Relaxed surfaces of AuNiSn2 (P-3m1)

Miller indices refer to the conventional cell with roughly a = 4.1 Å, c = 5.3 Å. A slab's termination, or an adsorbate's site, needn't be the most stable one. Unless it was free, the lattice is the bulk crystal's, which may come from another functional.

A (10-10) slab (2 Au, 2 Ni and 4 Sn atoms), relaxed in RPBE:
8
Lattice="4.2071 0 0 0 5.426 0 0 0 20.3524" pbc="T T F"
Sn 0 3.884 7.319
Au 2.104 0.064 8.41
Ni 2.104 2.813 8.445
Sn 0 1.591 9.46
Sn 2.104 3.835 10.893
Ni 0 2.613 11.907
Au 0 5.362 11.942
Sn 2.104 1.542 13.034

A (10-10) slab with C added as an adsorbate (4 Au, 1 C, 4 Ni and 8 Sn atoms), relaxed in RPBE with the first 8 atoms held:
17
Lattice="4.2071 5.426 0 -4.2071 5.426 0 0 0 20.3524" pbc="T T F"
Sn 0 3.884 6.069
Sn 0 9.31 6.069
Ni -2.104 2.813 7.195
Ni 2.104 2.813 7.195
Au -2.104 5.49 7.16
Au 2.104 5.49 7.16
Sn 0 1.591 8.21
Sn 0 7.017 8.21
Sn 2.104 4.002 9.541
Sn -2.104 3.646 9.722
Ni 0.317 2.423 10.787
Au -0.032 5.2 10.844
Ni -0.317 7.85 10.787
Au 0.032 10.626 10.844
C -2.104 7.817 11.173
Sn 2.104 6.851 11.804
Sn -2.104 6.079 12.58

A (10-10) slab with C added as an adsorbate (4 Au, 1 C, 4 Ni and 8 Sn atoms), relaxed in RPBE with the first 8 atoms held:
17
Lattice="4.2071 5.426 0 -4.2071 5.426 0 0 0 20.3524" pbc="T T F"
Sn 0 3.884 6.069
Sn 0 9.31 6.069
Ni -2.104 2.813 7.195
Ni 2.104 2.813 7.195
Au -2.104 5.49 7.16
Au 2.104 5.49 7.16
Sn 0 1.591 8.21
Sn 0 7.017 8.21
Sn -2.149 3.759 9.668
Sn 2.15 3.759 9.668
Ni 0 2.691 10.645
Au 0 5.355 10.626
Ni 0 7.908 10.726
Au 0 10.469 11.088
C 0.001 1.491 12.023
Sn -2.021 7.045 12.244
Sn 2.022 7.045 12.244

A (10-10) slab (4 Au, 4 Ni and 8 Sn atoms), relaxed in RPBE with the first 8 atoms held:
16
Lattice="4.2071 5.426 0 -4.2071 5.426 0 0 0 20.3524" pbc="T T F"
Sn 0 3.884 6.069
Sn 0 9.31 6.069
Ni -2.104 2.813 7.195
Ni 2.104 2.813 7.195
Au -2.104 5.49 7.16
Au 2.104 5.49 7.16
Sn 0 1.591 8.21
Sn 0 7.017 8.21
Sn -2.104 3.826 9.639
Sn 2.104 3.829 9.638
Ni 0 2.61 10.656
Au 0 5.354 10.688
Ni 0 8.036 10.656
Au 0 10.78 10.688
Sn -2.104 6.96 11.777
Sn 2.104 6.96 11.776

A (10-10) slab with CH3 added as an adsorbate (4 Au, 1 C, 3 H, 4 Ni and 8 Sn atoms), relaxed in RPBE with the first 8 atoms held:
20
Lattice="4.2071 5.426 0 -4.2071 5.426 0 0 0 20.3524" pbc="T T F"
Sn 0 3.884 6.069
Sn 0 9.31 6.069
Ni -2.104 2.813 7.195
Ni 2.104 2.813 7.195
Au -2.104 5.49 7.16
Au 2.104 5.49 7.16
Sn 0 1.591 8.21
Sn 0 7.017 8.21
Sn -2.103 3.819 9.631
Sn 2.104 3.835 9.663
Ni 0.008 2.593 10.67
Ni -0.006 8.019 10.67
Au -0.014 5.335 10.758
Au 0.015 10.761 10.759
Sn -2.103 6.926 11.834
Sn 2.104 6.953 11.761
C -2.099 6.943 14.054
H -3.004 6.448 14.426
H -1.204 6.429 14.424
H -2.087 7.99 14.383

A (10-10) slab with CH3 added as an adsorbate (4 Au, 1 C, 3 H, 4 Ni and 8 Sn atoms), relaxed in RPBE with the first 8 atoms held:
20
Lattice="4.2071 5.426 0 -4.2071 5.426 0 0 0 20.3524" pbc="T T F"
Sn 0 3.884 6.069
Sn 0 9.31 6.069
Ni -2.104 2.813 7.195
Ni 2.104 2.813 7.195
Au -2.104 5.49 7.16
Au 2.104 5.49 7.16
Sn 0 1.591 8.21
Sn 0 7.017 8.21
Sn -2.088 3.73 9.648
Sn 2.091 3.729 9.648
Au 0.001 5.348 10.492
Ni 0.001 8.002 10.676
Au 0.001 10.719 10.665
Ni 0.002 2.661 11.059
Sn -2.073 6.803 11.768
Sn 2.075 6.803 11.768
C 0.006 3.269 13.031
H -0.88 3.891 13.221
H 0.894 3.887 13.22
H 0.005 2.441 13.756
